Relaxed structures: Pm-3m ThTe(100) on Cmc21 K2S3(100)

10 cells of ThTe(100) on 2 of K2S3(100), with [010] along [001]; the film is strained by +2.5% and −4.6% in the plane and +0.9% along its normal. The learned potential PET-MAD placed the film on the substrate, for up to three pairs of terminations. DFT then relaxed up to 6 Å on each side of the interface, with the rest of the substrate held and the rest of the film rigid, and the same atoms of each slab alone.

The interface (40 K, 60 S, 30 Te and 30 Th atoms), relaxed in r2SCAN+rVV10:
160
Lattice="7.3464 0 0 0 19.7429 0 0 0 43.2" pbc="T T F"
S 6.411 2.922 7.074
S 2.736 6.957 7.072
S 6.411 12.794 7.074
S 2.736 16.828 7.072
K 1.833 4.072 8.422
K 5.508 5.798 8.423
K 1.833 13.943 8.422
K 5.508 15.67 8.423
S 5.129 2.711 8.676
S 1.448 7.155 8.669
S 5.129 12.582 8.676
S 1.448 17.026 8.669
K 0.076 0.631 8.912
K 3.741 9.236 8.925
K 0.076 10.503 8.912
K 3.741 19.107 8.925
S 6.176 3.322 10.385
S 2.492 6.549 10.386
S 6.176 13.194 10.385
S 2.492 16.42 10.386
S 2.518 1.7 10.642
S 6.189 8.175 10.638
S 2.518 11.572 10.642
S 6.189 18.047 10.638
S 1.316 2.064 12.321
K 3.693 4.239 12.312
K 0.023 5.631 12.313
S 4.992 7.804 12.32
S 1.316 11.936 12.321
K 3.693 14.11 12.312
K 0.023 15.503 12.313
S 4.992 17.675 12.32
K 5.321 1.024 12.354
K 1.644 8.848 12.357
K 5.321 10.895 12.354
K 1.644 18.72 12.357
S 2.488 1.582 13.989
S 6.161 8.29 13.989
S 2.488 11.453 13.989
S 6.161 18.161 13.989
S 6.161 3.354 14.298
S 2.488 6.518 14.298
S 6.161 13.225 14.298
S 2.488 16.389 14.298
K 7.337 0.734 15.961
S 4.983 2.903 15.961
K 1.631 3.902 15.961
K 5.304 5.969 15.961
S 1.31 6.968 15.961
K 3.664 9.138 15.961
K 7.337 10.605 15.961
S 4.983 12.775 15.961
K 1.631 13.774 15.961
K 5.304 15.841 15.961
S 1.31 16.84 15.961
K 3.664 19.009 15.961
S 6.161 3.354 17.625
S 2.488 6.518 17.625
S 6.161 13.225 17.625
S 2.488 16.389 17.625
S 2.488 1.582 17.934
S 6.161 8.29 17.934
S 2.488 11.453 17.934
S 6.161 18.161 17.934
K 1.636 8.847 19.534
K 5.308 10.898 19.533
K 5.311 1.027 19.621
S 1.327 2.03 19.634
K 3.654 4.183 19.586
K 7.324 5.658 19.567
S 4.95 7.829 19.566
S 1.279 11.915 19.568
K 3.655 14.079 19.568
K 7.318 15.548 19.584
S 5 17.711 19.633
K 1.63 18.713 19.612
S 6.194 8.29 21.187
S 2.523 11.461 21.191
S 2.508 1.605 21.328
S 6.184 18.13 21.326
S 2.498 6.508 21.376
S 6.173 13.22 21.401
S 6.125 3.393 21.532
S 2.44 16.334 21.491
S 1.52 7.311 23.027
K 3.885 9.478 23.04
K 0.214 10.271 23.038
S 5.197 12.428 23.059
K 5.569 6.116 23.238
K 0.031 0.895 23.302
K 1.924 13.636 23.267
S 1.501 16.717 23.309
K 3.7 18.851 23.259
S 5.186 3.034 23.357
K 2.097 4.202 23.527
K 5.781 15.538 23.543
S 2.926 7.122 24.558
S 6.614 12.62 24.584
S 6.602 3.739 24.73
S 2.931 16.079 24.691
Te 0.981 1.908 26.842
Te 4.532 1.91 26.817
Te 0.875 5.891 26.841
Te 0.914 9.881 26.752
Te 4.582 9.888 26.751
Te 4.545 13.889 26.843
Te 0.863 17.859 26.821
Te 4.649 17.86 26.844
Te 4.575 5.913 26.855
Te 0.911 13.871 26.858
Th 6.412 3.902 28.435
Th 6.416 11.86 28.443
Th 2.745 3.938 28.528
Th 2.742 7.915 28.462
Th 6.423 7.894 28.493
Th 2.751 11.879 28.496
Th 6.42 15.838 28.53
Th 2.741 15.872 28.461
Th 6.434 0.049 28.595
Th 2.761 19.724 28.6
Te 0.911 2.007 30.602
Te 4.586 1.999 30.604
Te 0.915 5.94 30.583
Te 4.589 5.941 30.586
Te 0.911 9.892 30.561
Te 4.586 9.884 30.56
Te 0.916 13.83 30.586
Te 4.59 13.832 30.583
Te 0.913 17.776 30.606
Te 4.585 17.767 30.606
Th 2.75 0.015 32.525
Th 6.423 0.015 32.525
Th 2.75 3.963 32.525
Th 6.423 3.963 32.525
Th 2.75 7.912 32.525
Th 6.423 7.912 32.525
Th 2.75 11.86 32.525
Th 6.423 11.86 32.525
Th 2.75 15.809 32.525
Th 6.423 15.809 32.525
Te 0.914 1.989 34.445
Te 4.587 1.989 34.445
Te 0.914 5.937 34.445
Te 4.587 5.937 34.445
Te 0.914 9.886 34.445
Te 4.587 9.886 34.445
Te 0.914 13.835 34.445
Te 4.587 13.835 34.445
Te 0.914 17.783 34.445
Te 4.587 17.783 34.445
Th 2.747 0.015 36.216
Th 6.42 0.015 36.216
Th 2.747 3.964 36.216
Th 6.42 3.964 36.216
Th 2.747 7.912 36.216
Th 6.42 7.912 36.216
Th 2.747 11.861 36.216
Th 6.42 11.861 36.216
Th 2.747 15.809 36.216
Th 6.42 15.809 36.216

The strained slab of Pm-3m ThTe(100) alone (30 Te and 30 Th atoms), relaxed in r2SCAN+rVV10:
60
Lattice="7.3464 0 0 0 19.7429 0 0 0 23.04" pbc="T T F"
Te 0.912 1.992 6.806
Te 4.585 1.992 6.806
Te 0.912 5.941 6.805
Te 4.586 5.94 6.805
Te 0.912 9.889 6.804
Te 4.585 9.888 6.804
Te 0.912 13.837 6.805
Te 4.585 13.837 6.805
Te 0.912 17.786 6.806
Te 4.585 17.786 6.806
Th 2.749 0.017 8.502
Th 6.422 0.017 8.501
Th 2.749 3.966 8.501
Th 6.422 3.967 8.501
Th 2.749 7.915 8.5
Th 6.422 7.915 8.501
Th 2.749 11.862 8.5
Th 6.422 11.862 8.501
Th 2.748 15.811 8.501
Th 6.421 15.81 8.501
Te 0.912 1.992 10.598
Te 4.585 1.992 10.597
Te 0.912 5.941 10.598
Te 4.585 5.941 10.598
Te 0.912 9.889 10.598
Te 4.585 9.889 10.598
Te 0.912 13.837 10.597
Te 4.585 13.837 10.598
Te 0.911 17.786 10.598
Te 4.584 17.786 10.598
Th 2.748 0.017 12.538
Th 6.421 0.017 12.538
Th 2.748 3.966 12.538
Th 6.421 3.966 12.538
Th 2.748 7.915 12.538
Th 6.421 7.915 12.538
Th 2.748 11.863 12.538
Th 6.421 11.863 12.538
Th 2.748 15.812 12.538
Th 6.421 15.812 12.538
Te 0.912 1.992 14.458
Te 4.585 1.992 14.458
Te 0.912 5.94 14.458
Te 4.585 5.94 14.458
Te 0.912 9.889 14.458
Te 4.585 9.889 14.458
Te 0.912 13.837 14.458
Te 4.585 13.837 14.458
Te 0.912 17.786 14.458
Te 4.585 17.786 14.458
Th 2.745 0.018 16.229
Th 6.418 0.018 16.229
Th 2.745 3.966 16.229
Th 6.418 3.966 16.229
Th 2.745 7.915 16.229
Th 6.418 7.915 16.229
Th 2.745 11.864 16.229
Th 6.418 11.864 16.229
Th 2.745 15.812 16.229
Th 6.418 15.812 16.229
